Relaxed surfaces of Ni4Be3Ge (P4/mmm)

Miller indices refer to the conventional cell with roughly a = 3.8 Å, c = 5.3 Å. A slab's termination, or an adsorbate's site, needn't be the most stable one. Unless it was free, the lattice is the bulk crystal's, which may come from another functional.

A (001) slab (18 Be, 6 Ge and 24 Ni atoms), relaxed in r2SCAN+rVV10:
48
Lattice="5.0782 0 0 0 5.0782 0 0 0 31.7303" pbc="T T F"
Ge 2.539 0 7.121
Be 0 0 7.483
Ni 1.269 1.328 8.618
Ni 3.809 1.328 8.618
Ni 1.269 3.75 8.618
Ni 3.809 3.75 8.618
Be 0 0 9.879
Be 2.539 0 9.898
Be 0 2.539 9.97
Be 2.539 2.539 9.996
Ni 1.265 1.255 11.325
Ni 3.813 1.255 11.325
Ni 1.265 3.823 11.325
Ni 3.813 3.823 11.325
Be 0 0 12.926
Ge 2.539 0 12.917
Ge 0 2.539 12.907
Be 2.539 2.539 12.888
Ni 1.27 1.272 14.505
Ni 3.808 1.272 14.505
Ni 1.27 3.806 14.505
Ni 3.808 3.806 14.505
Be 0 0 15.861
Be 2.539 0 15.867
Be 0 2.539 15.863
Be 2.539 2.539 15.869
Ni 1.269 1.267 17.225
Ni 3.809 1.267 17.225
Ni 1.269 3.811 17.225
Ni 3.809 3.811 17.225
Be 0 0 18.842
Ge 2.539 0 18.823
Ge 0 2.539 18.814
Be 2.539 2.539 18.804
Ni 1.274 1.284 20.406
Ni 3.805 1.284 20.406
Ni 1.274 3.794 20.406
Ni 3.805 3.794 20.406
Be 0 0 21.734
Be 2.539 0 21.76
Be 0 2.539 21.833
Be 2.539 2.539 21.852
Ni 1.27 1.211 23.112
Ni 3.808 1.211 23.112
Ni 1.27 3.867 23.112
Ni 3.808 3.867 23.112
Be 2.539 2.539 24.248
Ge 0 2.539 24.61
